Relaxed point defects in MgZn5O6 (C2/m)

Each is one defect in a periodic cell, named by the atoms that it adds and removes. Nearby atoms may have rearranged, and its site needn't be the most stable one. Unless it was free, the lattice is the bulk crystal's, which may come from another functional.

One O vacancy (Mg8O47Zn40, charge +1, atomic moments summing to 0.6 μB), loosely relaxed in r2SCAN:
95
Lattice="-3.4805 0 9.8328 10.4327 0 -0.0033 3.4761 9.031 4.9147" pbc="T T T"
O 3.507 0 1.207
O 8.737 0 1.237
O 0.85 1.471 1.248
O 6.086 1.493 1.214
Zn 4.356 1.527 2.446
Zn 9.548 1.547 2.427
Zn 6.961 0.001 2.451
Zn 1.743 2.997 2.451
Zn 6.956 3.004 2.452
O 5.197 0.002 3.7
O 2.599 1.472 3.686
O 7.882 1.457 3.693
O 5.235 3.022 3.687
O 10.449 2.99 3.69
O 2.592 4.506 3.696
O 7.806 4.504 3.698
O 5.236 6.012 3.69
O 10.447 5.985 3.689
Mg 3.47 -0.001 4.91
Zn 0.884 1.519 4.926
Zn 6.062 1.509 4.911
Zn 3.483 3.018 4.904
Zn 8.69 3.004 4.904
Mg 0.873 4.513 4.913
Mg 6.092 4.513 4.912
Zn 3.485 6.008 4.908
Zn 8.704 6.009 4.916
Zn 6.096 7.522 4.913
Zn 11.296 7.523 4.91
Mg 3.477 9.029 4.923
O 6.942 0 6.143
O -0.872 1.458 6.096
O 4.314 1.491 6.133
O 1.725 3.025 6.128
O 6.94 3.011 6.133
O 4.372 4.522 6.121
O 9.584 4.498 6.123
O 1.729 5.998 6.134
O 6.951 6.005 6.13
O 9.563 7.541 6.133
O 4.328 7.557 6.163
Zn 2.595 7.481 7.344
Zn 5.256 9.03 7.344
Zn 5.204 -0.001 7.378
Zn 2.608 1.523 7.374
Zn 7.817 1.518 7.385
Zn 0.002 3.001 7.373
Zn 5.214 3.001 7.371
Zn 2.606 4.508 7.368
Zn 7.824 4.513 7.363
Zn 5.22 6.031 7.368
Zn 10.431 6.024 7.365
Zn 7.833 7.51 7.367
O 3.455 -0.001 8.617
O 0.885 1.487 8.598
O 6.09 1.489 8.624
O 3.489 3.046 8.606
O 8.709 3.016 8.603
O 0.847 4.529 8.615
O 6.069 4.526 8.612
O 3.493 6.039 8.609
O 8.711 6.011 8.605
O 6.076 7.556 8.603
O 11.359 7.569 8.607
Mg 1.74 -0.001 9.829
Zn -0.861 1.504 9.828
Zn 4.34 1.508 9.825
Zn 1.738 3.02 9.817
Zn 6.952 3.02 9.813
Mg -0.866 4.516 9.828
Mg 4.349 4.516 9.828
Zn 1.739 6.025 9.835
Zn 6.966 6.01 9.835
Zn 4.361 7.51 9.842
Zn 9.541 7.525 9.828
Mg 12.078 9.029 9.892
O -0.008 3.026 11.043
O 5.204 3.032 11.048
O 2.628 4.526 11.041
O 7.848 4.503 11.036
O -0.018 6.018 11.05
O 5.202 6.005 11.045
O 2.604 7.571 11.013
O 5.212 9.03 11.006
O 7.792 7.541 11.05
Zn 0.867 4.519 12.279
Zn 6.084 4.522 12.282
Zn 3.479 6.027 12.288
Zn 8.69 6.028 12.286
Zn 0.858 7.507 12.305
Zn 6.084 7.507 12.293
Zn 3.479 9.028 12.284
O 4.363 7.538 13.517
O 9.566 7.538 13.541
O 1.715 9.028 13.537

One Mg vacancy (Mg7O48Zn40, charge -2), loosely relaxed in r2SCAN:
95
Lattice="-3.4805 0 9.8328 10.4327 0 -0.0033 3.4761 9.031 4.9147" pbc="T T T"
O 3.499 0.001 1.208
O 6.05 1.498 1.218
O 8.574 0.001 1.306
O 0.924 1.604 1.315
Zn 4.328 1.527 2.447
Zn 9.584 1.464 2.378
Zn 6.954 2.986 2.446
Zn 6.922 0.001 2.475
Zn 1.747 3.02 2.47
Zn 9.561 4.5 2.461
O -0.024 0 3.704
O 5.201 0 3.698
O 2.627 1.473 3.708
O 7.832 1.497 3.704
O 5.231 3.032 3.688
O 10.43 3.038 3.709
O 2.586 4.481 3.705
O 7.793 4.514 3.69
O 5.226 6.003 3.697
O 10.426 5.989 3.699
Mg -1.739 0 4.916
Mg 3.477 -0.001 4.914
Zn 0.865 1.511 4.903
Zn 6.091 1.511 4.926
Zn 3.475 3.013 4.905
Zn 8.691 2.999 4.906
Mg 6.088 4.525 4.908
Mg 11.299 4.526 4.914
Zn 8.698 6.032 4.917
Zn 3.481 6.114 4.918
Zn 6.012 7.574 4.914
Zn 11.381 7.578 4.91
O 1.754 0 6.131
O 6.979 0.001 6.125
O -0.881 1.497 6.121
O 4.324 1.477 6.116
O 1.723 3.034 6.136
O 6.957 3.041 6.114
O 4.367 4.488 6.114
O 9.592 4.518 6.135
O 1.73 6.004 6.13
O 6.962 5.99 6.125
O 9.531 7.533 6.137
O 4.408 7.42 6.236
Zn 5.2 3.027 7.343
Zn 2.63 7.565 7.298
Zn 5.162 9.027 7.3
Zn 5.269 0.002 7.442
Zn 2.626 1.531 7.379
Zn 7.8 1.465 7.444
Zn -0.007 2.987 7.369
Zn 2.61 4.531 7.372
Zn 7.82 4.501 7.368
Zn 5.233 6.005 7.397
Zn 10.438 6.044 7.372
Zn 7.805 7.502 7.364
O 6.022 1.611 8.506
O 3.455 0.001 8.619
O 0.899 1.498 8.606
O 3.47 3.044 8.614
O 8.699 3.026 8.611
O 0.839 4.513 8.606
O 6.063 4.544 8.626
O 3.474 5.992 8.627
O 8.708 5.997 8.605
O 11.311 7.534 8.623
O 6.107 7.554 8.628
Mg 1.738 0 9.83
Zn -0.952 1.453 9.832
Zn 4.416 1.457 9.829
Zn 6.95 2.916 9.824
Zn 1.735 2.999 9.823
Mg -0.868 4.505 9.826
Mg 4.343 4.506 9.833
Zn 1.741 6.032 9.835
Zn 6.958 6.017 9.836
Zn 4.34 7.519 9.817
Zn 9.566 7.52 9.841
O 0.005 3.041 11.042
O 5.205 3.027 11.043
O 7.845 4.548 11.036
O 0.001 5.991 11.032
O 2.598 7.533 11.039
O 7.803 7.556 11.035
O 2.638 4.516 11.051
O 5.2 5.998 11.053
Zn 0.869 4.531 12.282
Zn 3.478 6.044 12.296
Zn 8.685 6.01 12.274
Zn 6.102 7.503 12.296
Zn 3.509 9.03 12.268
Zn 0.845 7.566 12.366
O 9.506 7.426 13.428
O 1.856 9.03 13.437
O 4.38 7.533 13.525

One Zn vacancy (Mg8O48Zn39, charge -2), relaxed in r2SCAN:
95
Lattice="-3.4805 0 9.8328 10.4327 0 -0.0033 3.4761 9.031 4.9147" pbc="T T T"
O 0.854 1.482 1.218
O 6.052 1.471 1.231
Zn 1.649 3.054 2.441
Zn 1.744 0.013 2.461
Zn 6.96 0.005 2.458
Zn 4.349 1.529 2.453
Zn 9.562 1.631 2.453
Zn 7.046 3.046 2.458
O 2.646 1.48 3.681
O 7.843 1.482 3.694
O 5.218 3.027 3.693
O 2.576 4.519 3.694
O 5.217 6.004 3.695
O 10.505 2.923 3.769
O 7.702 4.51 3.772
O 10.504 6.107 3.77
Zn 8.73 3.063 4.827
Zn 8.724 5.96 4.829
Mg 8.693 0.006 4.913
Zn 0.879 1.49 4.921
Zn 6.09 1.515 4.91
Zn 3.461 3.012 4.898
Mg 6.062 4.516 4.93
Mg 11.269 4.515 4.859
Zn 3.459 6.03 4.905
Zn 6.093 7.514 4.912
Zn 11.313 7.54 4.92
Mg 8.695 9.017 4.914
O 1.763 0.031 6.125
O 6.97 0 6.111
O 4.336 1.489 6.126
O 1.738 3.041 6.147
O 6.936 3.027 6.142
O 4.368 4.52 6.117
O 9.591 4.513 6.118
O 1.738 5.989 6.149
O 6.936 6.004 6.146
O 4.339 7.548 6.128
O 6.971 9.03 6.112
O 12.197 8.999 6.125
O -0.898 1.476 6.15
O 9.536 7.548 6.151
Zn 2.606 1.508 7.369
Zn 7.824 1.529 7.367
Zn 0 2.986 7.355
Zn 5.215 2.999 7.379
Zn 2.607 4.515 7.37
Zn 7.824 4.515 7.369
Zn 5.216 6.043 7.384
Zn 10.434 6.032 7.356
Zn 2.609 7.521 7.371
Zn 7.824 7.501 7.373
O 3.453 0.031 8.616
O 0.878 1.479 8.613
O 6.113 1.483 8.589
O 3.479 3.039 8.589
O 8.715 3.025 8.591
O 0.846 4.509 8.622
O 6.056 4.516 8.616
O 3.478 5.988 8.591
O 8.714 6.003 8.593
O 11.314 7.538 8.614
O 6.112 7.554 8.591
O 3.453 8.997 8.617
O 8.68 9.03 8.629
Mg 6.952 0.011 9.826
Zn -0.876 1.514 9.831
Zn 4.334 1.488 9.82
Zn 1.758 2.999 9.832
Mg -0.848 4.514 9.81
Zn 1.757 6.018 9.841
Zn 4.333 7.54 9.821
Zn 9.56 7.514 9.829
Mg 6.954 9.023 9.826
Zn 6.924 3.068 9.906
Mg 4.379 4.514 9.876
Zn 6.919 5.964 9.906
O 5.145 2.923 10.964
O 0 3.025 11.044
O 2.639 4.511 11.044
O 7.945 4.518 10.962
O -0.001 6.003 11.047
O 5.144 6.106 10.965
O 7.806 7.545 11.041
O 2.568 7.549 11.064
Zn 0.867 4.515 12.286
Zn 3.568 5.977 12.297
Zn 8.604 5.983 12.274
Zn 6.086 7.399 12.282
Zn 0.866 7.501 12.29
Zn 3.472 9.016 12.281
Zn 8.689 9.022 12.28
O 4.364 7.545 13.524
O 9.595 7.558 13.507
O 1.722 9.03 13.547

One interstitial O atom (Mg8O49Zn40, charge -2), loosely relaxed in r2SCAN:
97
Lattice="-3.4805 0 9.8328 10.4327 0 -0.0033 3.4761 9.031 4.9147" pbc="T T T"
O 0.882 1.317 1.195
O 6.01 1.489 1.273
Zn 9.592 1.512 2.42
Zn 4.339 1.513 2.457
Zn 1.747 2.924 2.473
Zn 6.963 2.986 2.454
Zn 4.4 4.479 2.474
Zn 9.56 4.485 2.46
O 5.177 0.002 3.728
O 2.634 1.504 3.656
O 7.809 1.481 3.704
O 5.235 3.064 3.693
O 2.583 4.522 3.726
O 7.837 4.511 3.676
O 10.468 5.981 3.701
O 10.427 2.928 3.753
O 5.304 6.011 3.752
Mg 3.431 0.091 4.93
Zn 0.813 1.523 4.929
Zn 6.067 1.506 4.916
Zn 8.691 2.997 4.901
Zn 3.465 3.057 4.923
Mg 0.868 4.495 4.898
Mg 6.101 4.528 4.905
Zn 3.506 6.01 4.904
Zn 8.705 6.004 4.947
Zn 6.097 7.518 4.915
Zn 11.285 7.559 4.884
Mg 3.479 8.975 4.917
O 9.617 4.44 6.019
O 9.586 7.598 6.041
O 1.649 0.143 6.083
O 4.336 1.657 6.095
O 1.725 3.054 6.148
O 6.93 3.052 6.129
O 4.372 4.556 6.129
O 1.719 5.997 6.145
O 6.906 6.011 6.062
O 4.317 7.495 6.147
O 6.982 8.99 6.127
O 12.202 9.011 6.132
O -0.947 1.485 6.166
Zn 7.817 4.477 7.319
Zn 10.483 6.03 7.312
Zn 7.841 7.512 7.346
Zn 0.003 0.022 7.381
Zn 5.213 0.06 7.412
Zn 2.609 1.5 7.365
Zn 7.824 1.503 7.368
Zn -0.009 3.019 7.377
Zn 5.193 3.03 7.367
Zn 2.603 4.511 7.37
Zn 5.231 6.031 7.359
Zn 2.604 7.514 7.371
Zn 5.203 8.995 7.367
Zn 10.425 9.018 7.357
O 8.742 5.961 8.114
O 0.847 1.49 8.631
O 6.124 1.467 8.591
O 3.477 3.048 8.594
O 8.706 3.009 8.605
O 0.842 4.493 8.619
O 6.039 4.522 8.611
O 3.481 5.999 8.614
O 6.079 7.556 8.628
O 11.303 7.573 8.613
O 3.428 9.017 8.599
O 3.423 0.14 8.736
Mg 1.723 0.028 9.843
Zn -0.894 1.507 9.832
Zn 6.932 2.937 9.803
Zn 1.727 3.037 9.837
Mg 4.365 4.492 9.829
Mg 9.539 4.546 9.841
Zn 1.811 6.008 9.802
Zn 6.898 6.034 9.826
Zn 4.361 7.558 9.844
Zn 9.57 7.575 9.82
Mg 1.74 9.025 9.834
Zn 4.3 1.509 9.869
O 8.637 6.106 10.484
O 5.135 2.921 11.026
O -0.014 3.013 11.034
O 2.747 4.448 11.038
O 5.211 5.984 11.025
O 2.699 7.596 11.049
O 10.453 9.027 11.031
O 7.633 4.06 11.182
O 0.466 5.952 11.173
O 7.514 8.025 11.294
Zn 3.465 6.02 12.275
Zn 8.69 6.056 12.342
Zn 0.909 7.489 12.283
Zn 6.031 7.513 12.335
O 4.403 7.554 13.507
O 1.708 8.979 13.526
O 9.572 7.52 13.554

One interstitial O atom (Mg8O49Zn40, charge -1, atomic moments summing to 0.9 μB), loosely relaxed in r2SCAN:
97
Lattice="-3.4805 0 9.8328 10.4327 0 -0.0033 3.4761 9.031 4.9147" pbc="T T T"
Mg 5.205 0.011 0.033
O 0.868 1.384 1.196
O 6.043 1.494 1.283
Zn 4.347 1.513 2.447
Zn 9.57 1.486 2.431
Zn 1.755 2.927 2.429
Zn 4.409 4.462 2.437
Zn 6.97 2.993 2.46
O 2.617 1.502 3.64
O 5.17 -0.001 3.719
O 7.817 1.476 3.697
O 10.437 2.984 3.686
O 5.235 3.059 3.685
O 2.585 4.501 3.723
O 7.829 4.513 3.682
O 5.268 6.001 3.709
O 10.464 5.975 3.692
Mg 3.412 0.099 4.87
Zn 0.82 1.537 4.897
Zn 6.056 1.509 4.914
Zn 8.686 3.004 4.888
Zn 3.462 3.059 4.916
Mg 0.864 4.497 4.912
Mg 6.094 4.521 4.906
Zn 3.499 6.014 4.928
Zn 8.702 5.993 4.935
Zn 6.097 7.514 4.913
Zn 11.284 7.554 4.896
Mg 3.496 8.987 4.919
O 1.598 0.124 6.064
O -0.938 1.493 6.126
O 4.323 1.683 6.084
O 1.711 3.048 6.133
O 6.934 3.043 6.123
O 9.602 4.47 6.052
O 4.372 4.571 6.13
O 1.717 6.006 6.132
O 6.938 5.998 6.109
O 4.336 7.516 6.14
O 9.556 7.542 6.126
O 6.981 8.989 6.128
O 12.21 9.009 6.131
Zn 7.857 4.461 7.32
Zn 10.456 5.988 7.33
Zn 10.44 9.029 7.346
Zn -0.008 0.005 7.37
Zn 5.303 0.046 7.444
Zn 2.641 1.431 7.365
Zn 7.842 1.508 7.353
Zn 0.014 2.987 7.37
Zn 5.198 3.02 7.362
Zn 2.602 4.489 7.368
Zn 5.219 6.028 7.36
Zn 2.604 7.502 7.372
Zn 7.851 7.472 7.387
Zn 5.212 9.002 7.357
O 8.757 5.884 8.382
O 0.872 1.472 8.616
O 6.132 1.468 8.599
O 3.486 3.036 8.602
O 8.725 2.978 8.585
O 0.865 4.486 8.602
O 6.046 4.491 8.608
O 3.493 6.002 8.615
O 6.097 7.543 8.618
O 11.314 7.551 8.605
O 3.433 9.015 8.59
O 3.428 0.107 8.805
Zn 6.885 5.925 9.745
Zn 9.665 7.578 9.741
Zn -0.866 1.488 9.828
Zn 6.974 2.94 9.807
Zn 1.737 3 9.813
Mg 4.348 4.49 9.823
Mg 9.541 4.554 9.84
Zn 1.786 5.976 9.813
Zn 4.358 7.552 9.841
Mg 1.75 9.028 9.826
Zn 4.328 1.525 9.862
O 8.325 6.674 10.707
O 0.008 2.99 11.023
O 5.197 2.975 11.034
O 7.824 4.241 11.048
O 2.707 4.471 11.036
O 5.217 5.976 11.039
O 2.627 7.541 11.042
O 10.456 9.022 11.038
O 0.23 5.881 11.075
O 7.394 8.238 11.399
Zn 6.135 4.478 12.249
Zn 3.474 6.005 12.278
Zn 0.89 7.455 12.257
Zn 8.763 5.948 12.385
Zn 6.001 7.433 12.368
O 4.383 7.531 13.525
O 9.596 7.516 13.536
O 1.722 8.987 13.518

One interstitial Mg atom (Mg9O48Zn40, charge +2), loosely relaxed in r2SCAN:
97
Lattice="-3.4805 0 9.8328 10.4327 0 -0.0033 3.4761 9.031 4.9147" pbc="T T T"
Mg 0.301 0 -0.001
O 3.497 0.003 1.168
O 0.902 1.504 1.167
O 6.054 1.462 1.186
Zn 1.762 0 2.441
Zn 4.333 1.516 2.421
Zn 9.602 1.538 2.443
Zn 1.751 3.002 2.409
Zn 6.92 3.057 2.512
O 7.827 1.511 3.64
O 10.444 2.999 3.646
O 10.443 5.933 3.595
O 5.219 6.014 3.644
O 5.199 0 3.653
O 2.63 1.492 3.653
O 5.213 3.041 3.655
O 2.582 4.527 3.671
O 7.783 4.511 3.669
Zn 6.099 1.528 4.827
Mg 8.7 0.001 4.859
Zn 0.872 1.469 4.865
Zn 3.492 3.004 4.885
Zn 8.696 3.008 4.882
Mg 0.896 4.372 4.859
Mg 6.057 4.516 4.89
Zn 3.491 6.023 4.866
Zn 8.574 5.96 4.867
Zn 6.131 7.51 4.872
Zn 11.02 6.98 5.072
O 7.009 0.002 6.056
O -0.875 1.501 6.08
O 4.367 1.473 6.078
O 1.733 2.994 6.099
O 6.945 3.02 6.104
O 4.372 4.516 6.084
O 9.617 4.562 6.064
O 1.785 5.936 6.118
O 6.939 5.986 6.105
O 4.381 7.528 6.082
O 9.521 7.572 6.106
O 12.281 9.028 6.265
Mg 5.31 -0.001 7.032
Zn 0.026 0.007 7.311
Zn 2.597 1.533 7.292
Zn 7.854 1.522 7.304
Zn -0.009 2.986 7.318
Zn 5.224 3.005 7.313
Zn 2.617 4.508 7.324
Zn 7.808 4.504 7.339
Zn 5.227 6.029 7.325
Zn 7.804 7.516 7.339
Zn 10.396 5.975 7.442
Zn 2.65 7.491 7.364
Zn 10.431 9.027 7.364
O -1.697 0.002 8.528
O 3.319 -0.001 8.452
O 3.486 3.095 8.512
O 6.056 1.398 8.566
O 0.882 1.515 8.58
O 8.691 3.019 8.557
O 0.826 4.515 8.585
O 6.057 4.5 8.581
O 3.49 6.025 8.56
O 8.689 5.987 8.569
O 6.106 7.538 8.567
O 11.307 7.517 8.556
O 3.468 9.029 8.582
Zn 9.579 7.504 9.742
Mg 1.706 0.002 9.776
Zn -0.826 1.526 9.788
Zn 6.96 3.005 9.773
Zn 1.629 3.07 9.781
Mg 9.535 4.513 9.805
Mg 4.373 4.653 9.774
Zn 1.747 6.023 9.796
Zn 6.974 6.023 9.794
Zn 4.35 7.554 9.781
Mg 6.947 9.03 9.761
Zn 4.081 2.039 9.975
O -0.013 3.045 11.022
O 5.258 3.094 11.032
O 2.657 4.48 10.982
O 7.849 4.514 10.997
O -0.006 6.008 11.021
O 5.217 6.03 11.015
O 2.605 7.532 10.996
O 7.846 7.555 10.989
O 5.235 9.029 10.987
Zn 6.096 4.51 12.243
Zn 3.475 6.045 12.237
Zn 8.703 6.024 12.231
Zn 0.901 7.511 12.221
Zn 6.077 7.497 12.208
Zn 0.849 4.525 12.267
O 4.359 7.519 13.495
O 9.546 7.625 13.475
Zn 8.383 9.012 14.294

One interstitial Zn atom (Mg8O48Zn41, charge +2), loosely relaxed in r2SCAN:
97
Lattice="-3.4805 0 9.8328 10.4327 0 -0.0033 3.4761 9.031 4.9147" pbc="T T T"
Mg 0.005 0.014 0.009
Mg 5.194 0.008 0.015
O 3.492 0.011 1.217
O 8.711 0.009 1.184
O 0.845 1.48 1.219
O 6.048 1.504 1.217
Zn 6.999 0.054 2.376
Zn 4.336 1.531 2.455
Zn 9.566 1.511 2.46
Zn 1.74 2.891 2.459
Zn 6.926 2.995 2.473
Zn 4.348 4.502 2.46
Zn 9.489 4.453 2.467
O 5.172 0.037 3.684
O 2.614 1.475 3.706
O 7.841 1.482 3.676
O 5.215 3.024 3.7
O 10.452 3.037 3.681
O 2.586 4.484 3.735
O 7.798 4.49 3.721
O 5.246 5.958 3.712
O 10.404 5.992 3.732
Mg -1.704 0.003 4.893
Mg 3.471 0.006 4.91
Zn 0.867 1.496 4.911
Zn 6.083 1.51 4.91
Zn 3.462 3.009 4.915
Zn 8.69 2.987 4.92
Mg 6.08 4.5 4.919
Zn 3.483 6.011 4.924
Zn 8.673 6.003 4.932
Zn 11.296 7.521 4.918
Mg 0.849 4.469 4.967
Zn 6.118 7.529 4.987
O 1.783 0.004 6.141
O 7.041 0.061 6.075
O -0.863 1.478 6.132
O 4.305 1.514 6.114
O 1.708 3.032 6.147
O 6.926 3.024 6.137
O 4.354 4.523 6.121
O 9.572 4.498 6.123
O 1.729 6 6.116
O 6.936 5.987 6.135
O 4.343 7.542 6.123
O 9.537 7.542 6.168
Zn 10.469 5.976 7.291
Zn 7.764 7.508 7.314
Zn 0.091 0.053 7.36
Zn 7.825 1.526 7.363
Zn 2.516 1.588 7.369
Zn -0.031 2.995 7.383
Zn 5.214 3.104 7.36
Zn 2.611 4.526 7.377
Zn 7.815 4.491 7.363
Zn 5.206 6.034 7.377
Zn 2.632 7.514 7.353
Zn 5.202 9.026 7.378
Zn 4.934 0.386 7.568
O -1.747 0.038 8.646
O 0.872 1.502 8.632
O 6.109 1.515 8.632
O 3.497 3.007 8.604
O 8.696 3.018 8.603
O 0.846 4.523 8.608
O 6.057 4.523 8.619
O 3.499 6.001 8.607
O 8.694 5.955 8.58
O 6.111 7.539 8.606
O 11.372 7.545 8.573
O 3.472 9.026 8.611
Zn 9.575 7.524 9.313
Zn -0.875 1.52 9.839
Zn 1.721 3.038 9.833
Zn 6.939 3.01 9.822
Mg -0.873 4.493 9.815
Mg 4.344 4.521 9.826
Zn 1.761 6.012 9.821
Zn 6.95 6.006 9.816
Zn 4.382 7.522 9.823
Zn 4.311 1.564 9.915
O 2.634 4.524 11.049
O 7.828 4.471 11.001
O 0.002 5.957 11.03
O 2.652 7.543 11.012
O 7.761 7.54 11.044
O -0.029 3.032 11.063
O 5.186 3.032 11.056
O 5.23 5.988 11.062
Zn 9.588 7.573 11.655
Zn 3.568 5.971 12.292
Zn 6.069 7.503 12.3
Zn 8.473 5.649 12.408
Zn 1.354 7.514 12.459
O 4.322 7.538 13.53
O 9.58 7.551 13.575
O 6.866 9.015 13.58

O in place of one Mg atom (Mg7O49Zn40, charge -2), loosely relaxed in r2SCAN:
96
Lattice="-3.4805 0 9.8328 10.4327 0 -0.0033 3.4761 9.031 4.9147" pbc="T T T"
O 3.496 0.004 1.204
O 6.042 1.51 1.22
O 0.918 1.602 1.319
O 8.521 0.05 1.436
Zn 1.684 0.015 2.405
Zn 4.324 1.533 2.443
Zn 9.586 1.487 2.406
Zn 6.965 2.99 2.445
Zn 6.886 0.025 2.536
Zn 1.747 3.017 2.479
Zn 9.561 4.499 2.466
O -0.014 0.017 3.731
O 5.188 0.011 3.685
O 2.628 1.495 3.709
O 7.847 1.567 3.719
O 5.23 3.05 3.698
O 10.451 3.071 3.711
O 2.592 4.546 3.723
O 7.812 4.535 3.699
O 5.234 6.019 3.707
O 10.482 6.019 3.715
O 13.107 7.656 4.474
Mg 3.468 0.005 4.895
Mg 8.709 0.034 4.889
Zn 0.87 1.518 4.913
Zn 6.096 1.55 4.915
Zn 3.47 3.015 4.903
Zn 8.706 3.019 4.941
Mg 6.107 4.536 4.911
Zn 8.673 6.033 4.927
Zn 5.954 7.593 4.943
Mg 0.873 4.542 4.952
Zn 3.539 5.99 5.042
Zn 11.23 7.563 5.032
O 7.012 0.083 6.029
O 1.77 0.005 6.14
O -0.858 1.509 6.131
O 4.304 1.487 6.097
O 1.732 3.023 6.13
O 6.947 3.071 6.129
O 4.376 4.476 6.121
O 9.582 4.523 6.135
O 6.957 6.001 6.129
O 9.509 7.542 6.135
O 1.691 5.941 6.267
O 4.455 7.412 6.356
Zn 5.184 0.137 7.327
Zn 2.626 7.574 7.295
Zn 0.073 0.013 7.366
Zn 7.791 1.442 7.435
Zn 2.62 1.544 7.392
Zn -0.015 2.984 7.376
Zn 5.203 3.046 7.361
Zn 2.586 4.518 7.429
Zn 7.824 4.502 7.374
Zn 10.427 6.037 7.423
Zn 7.79 7.503 7.369
Zn 5.251 6.009 7.453
O -1.596 0.003 8.511
O 6.015 1.619 8.499
O 3.469 0.009 8.627
O 0.909 1.503 8.613
O 3.473 3.049 8.618
O 8.687 3.011 8.617
O 0.825 4.457 8.633
O 6.061 4.554 8.637
O 8.711 5.99 8.596
O 11.307 7.54 8.646
O 6.117 7.571 8.643
O 3.482 5.984 8.676
Mg 1.721 0.016 9.832
Zn -0.952 1.452 9.838
Zn 6.945 2.897 9.824
Mg -0.869 4.482 9.822
Zn 1.75 6.017 9.807
Zn 6.962 6.022 9.83
Zn 4.361 7.525 9.819
Zn 4.454 1.417 9.858
Zn 1.738 2.996 9.856
Mg 4.348 4.502 9.855
Zn 9.582 7.534 9.878
O 5.211 3.034 11.039
O 7.841 4.524 11.025
O 0.026 5.944 10.968
O 2.623 7.544 11.026
O 7.772 7.545 10.97
O -0.01 3.036 11.071
O 2.649 4.52 11.078
O 5.217 5.994 11.072
Zn 8.654 5.944 12.225
Zn 0.874 4.551 12.282
Zn 3.512 6.052 12.305
Zn 6.128 7.508 12.298
Zn 1.02 7.56 12.259
O 9.593 7.556 12.856
O 4.404 7.535 13.522

O in place of one Mg atom (Mg7O49Zn40, charge -4), relaxed in r2SCAN:
96
Lattice="-3.4805 0 9.8328 10.4327 0 -0.0033 3.4761 9.031 4.9147" pbc="T T T"
O 6.043 1.484 1.211
O 0.785 1.677 1.875
Zn 1.648 0.021 2.339
Zn 4.354 4.485 2.445
Zn 9.444 1.446 2.496
Zn 4.31 1.503 2.477
Zn 6.937 2.992 2.456
Zn 1.771 3.104 2.547
Zn 9.554 4.464 2.476
O 5.185 0.007 3.709
O 7.81 1.471 3.719
O 5.23 2.98 3.678
O 2.569 4.473 3.74
O 7.762 4.505 3.669
O 5.177 5.847 3.704
O 10.475 5.983 3.689
O 2.675 1.48 3.779
O 10.331 3.136 3.886
Zn 0.845 1.525 4.805
Zn 3.46 2.994 4.93
Mg 6.079 4.491 4.895
Zn 8.707 5.996 4.908
Zn 3.491 6.126 4.904
Zn 5.996 7.552 4.922
Zn 11.373 7.58 4.909
Mg 8.683 8.984 4.911
Zn 6.061 1.499 4.974
Zn 8.655 3 4.979
Mg 11.283 4.554 4.951
O 1.761 0.011 6.12
O -0.918 1.457 6.136
O 4.27 1.464 6.071
O 6.938 3.033 6.088
O 4.35 4.461 6.096
O 9.587 4.628 6.129
O 1.749 6.02 6.125
O 6.924 5.984 6.12
O 6.976 9.023 6.132
O 1.667 3.032 6.172
O 4.4 7.416 6.231
O 9.513 7.539 6.159
O 12.016 9.004 6.239
Zn -0.016 2.988 7.345
Zn 5.163 3.08 7.328
Zn 2.626 7.572 7.308
Zn 2.661 1.523 7.391
Zn 2.581 4.537 7.364
Zn 7.786 4.496 7.381
Zn 5.22 6.006 7.393
Zn 10.4 6.058 7.385
Zn 7.783 7.498 7.368
Zn 10.358 9.012 7.405
Zn 7.866 1.33 7.526
O 5.653 1.631 8.426
O 8.848 3.281 8.474
O 0.889 1.465 8.634
O 3.349 3.086 8.611
O 6.041 4.547 8.611
O 0.854 4.595 8.632
O 3.501 5.961 8.57
O 8.67 6.089 8.645
O 11.268 7.533 8.62
O 6.091 7.575 8.614
O 3.405 8.961 8.693
O -2.6 1.112 9.394
Zn -0.828 1.49 9.785
Zn 1.719 3.013 9.822
Mg 4.338 4.485 9.825
Mg 9.547 4.541 9.81
Zn 1.752 5.992 9.788
Zn 6.936 5.966 9.829
Zn 4.359 7.485 9.784
Zn 9.535 7.534 9.842
Mg 6.936 9.022 9.828
Zn 4.353 1.439 9.86
Zn 6.96 2.696 9.919
Mg 1.728 8.975 9.866
O 2.64 7.386 10.879
O -0.008 3.03 11.03
O 5.18 3.033 11.042
O 7.833 4.524 11.029
O 5.22 5.972 11.037
O 7.788 7.57 11.043
O 10.444 9.02 11.04
O 2.631 4.485 11.058
O -0.033 5.98 11.057
Zn 3.624 9.012 12.171
Zn 8.647 6 12.264
Zn 3.44 6.092 12.307
Zn 0.8 7.44 12.306
Zn 6.12 7.468 12.295
Zn 8.726 9.024 12.369
O 2.125 8.499 13.154
O 9.487 7.407 13.424
O 4.505 7.426 13.538
O 6.871 8.989 13.545
